Relaxed structures: Si0.75Ge0.25/Si0.875Sn0.125 on Si0.59375Ge0.40625(001)

Each layer is strained to the substrate's lattice, and an alloy is one quasirandom cell.

Bulk Si0.75Ge0.25, strained in its (001) plane (8 Ge and 24 Si atoms), relaxed in r2SCAN+rVV10:
32
Lattice="7.8079 0 0 0 7.8079 0 0 0 10.8975" pbc="T T T"
Si 0.004 0.008 0.687
Si 3.9 0.004 0.682
Si 0.024 3.898 0.66
Si 3.881 3.902 0.656
Si 5.848 0.024 2.02
Si 1.956 3.907 2.026
Ge 5.853 3.878 2.012
Si 1.959 7.805 2.032
Si 5.827 1.931 3.389
Si 1.98 1.951 3.363
Si 1.956 5.857 3.385
Ge 5.852 5.877 3.413
Ge 0.003 1.943 4.72
Si 3.899 1.968 4.742
Si 0.032 5.863 4.749
Si 3.872 5.839 4.769
Ge 3.9 0.006 6.137
Ge 0.026 3.921 6.129
Si 3.879 3.897 6.108
Ge 0.004 7.789 6.159
Si 1.957 0.024 7.523
Si 1.98 3.879 7.5
Ge 5.826 3.908 7.517
Si 5.851 7.805 7.539
Si 5.853 1.932 8.889
Si 1.956 1.951 8.863
Ge 1.96 5.856 8.87
Si 5.849 5.877 8.896
Si 0.01 1.949 10.216
Si 3.895 1.945 10.221
Si 3.922 5.863 10.247
Si 7.792 5.86 10.242

Bulk Si0.875Sn0.125, strained in its (001) plane (28 Si and 4 Sn atoms), relaxed in r2SCAN+rVV10:
32
Lattice="7.8079 0 0 0 7.8079 0 0 0 11.1995" pbc="T T T"
Si 0.022 0.005 0.7
Si 0.041 3.912 0.722
Si 3.884 7.725 0.831
Si 3.87 3.993 0.853
Si 1.916 3.917 2.126
Si 5.896 3.939 2.103
Si 1.915 7.791 2.129
Si 5.895 7.77 2.102
Si 5.972 1.949 3.404
Si 1.837 1.966 3.38
Si 1.931 5.83 3.499
Si 5.878 5.854 3.527
Si 0.039 1.969 4.841
Sn 3.872 1.964 4.851
Si 0.022 5.835 4.864
Si 3.881 5.824 4.879
Si 0.133 7.799 6.139
Si 0.028 3.911 6.242
Si 3.756 7.692 6.275
Si 3.889 3.994 6.377
Sn 5.889 0.065 7.596
Si 5.901 3.856 7.602
Si 1.917 3.938 7.703
Si 1.899 7.766 7.695
Si 1.842 1.949 8.993
Si 5.983 2.078 9.085
Si 1.922 5.852 9.135
Sn 5.857 5.756 9.249
Si 0.031 1.978 10.51
Sn 3.891 1.971 10.512
Si 0.132 5.849 10.627
Si 3.754 5.846 10.644

A superlattice of the two layers (11 Ge, 80 Si and 5 Sn atoms), relaxed in r2SCAN:
96
Lattice="7.8079 0 0 0 7.8079 0 0 0 33.1454" pbc="T T T"
Si 7.796 0.009 0.648
Si 0.02 3.903 0.607
Si 3.876 4.035 0.685
Si 3.909 7.684 0.717
Si 1.934 3.932 2.016
Ge 5.866 3.914 2.003
Si 1.941 7.786 2.02
Si 5.86 7.802 2.026
Si 1.985 1.953 3.337
Si 5.817 1.937 3.361
Si 1.925 5.86 3.406
Ge 5.88 5.878 3.452
Ge 0 1.945 4.703
Si 3.897 1.971 4.735
Si 3.867 5.839 4.771
Si 0.035 5.865 4.804
Ge 3.899 0.009 6.145
Si 3.877 3.896 6.117
Ge 0.027 3.907 6.153
Ge 0.003 7.806 6.184
Si 1.96 0.031 7.547
Si 1.985 3.873 7.523
Ge 5.822 3.903 7.541
Si 5.847 0.002 7.565
Si 5.849 1.932 8.925
Si 1.961 1.953 8.897
Ge 1.962 5.854 8.896
Si 5.848 5.876 8.927
Si 3.893 1.944 10.26
Si 0.013 1.95 10.251
Si 3.921 5.861 10.288
Si 7.794 5.856 10.279
Si 0.01 0.008 11.621
Si 3.897 0.007 11.623
Si 0.026 3.894 11.607
Si 3.881 3.894 11.599
Si 5.853 0.03 12.95
Si 1.961 3.9 12.981
Ge 5.851 3.867 12.964
Si 1.958 7.806 12.986
Si 1.976 1.947 14.336
Si 1.965 5.853 14.337
Ge 5.846 5.887 14.338
Si 5.837 1.916 14.352
Ge 0.002 1.937 15.725
Si 3.906 1.937 15.714
Si 0.02 5.859 15.676
Si 3.888 5.86 15.728
Si 7.797 3.956 17.046
Si 3.921 3.897 17.059
Si 0.009 7.742 17.077
Si 3.904 7.803 17.09
Si 1.942 3.929 18.358
Si 5.873 3.921 18.432
Si 1.943 7.769 18.428
Si 5.874 7.775 18.437
Si 1.837 1.977 19.643
Si 5.978 1.945 19.739
Si 1.972 5.812 19.791
Si 5.844 5.847 19.841
Si 0.058 1.97 21.145
Si 0.03 5.826 21.139
Sn 3.857 1.967 21.153
Si 3.88 5.815 21.217
Si 0.143 7.789 22.436
Si 0.035 3.914 22.547
Si 3.752 7.699 22.592
Si 3.888 3.983 22.702
Sn 5.896 0.065 23.908
Si 5.907 3.854 23.917
Si 1.915 3.938 24.022
Si 1.898 7.763 24.012
Si 1.839 1.95 25.31
Si 5.986 2.081 25.407
Si 1.922 5.851 25.456
Sn 5.856 5.753 25.575
Si 0.036 1.985 26.833
Sn 3.886 1.979 26.839
Si 0.139 5.846 26.955
Si 3.747 5.841 26.976
Si 0.022 0.011 28.215
Si 0.056 3.912 28.263
Si 3.849 3.995 28.403
Si 3.878 7.728 28.354
Si 5.899 3.948 29.618
Si 5.898 7.775 29.611
Si 1.905 3.917 29.722
Si 1.905 7.806 29.653
Si 5.97 1.955 30.904
Si 1.832 1.937 30.974
Si 5.89 5.863 31.038
Si 1.913 5.881 31.058
Sn 3.915 1.946 32.401
Si 7.793 1.945 32.396
Si 3.903 5.871 32.378
Si 7.803 5.872 32.437
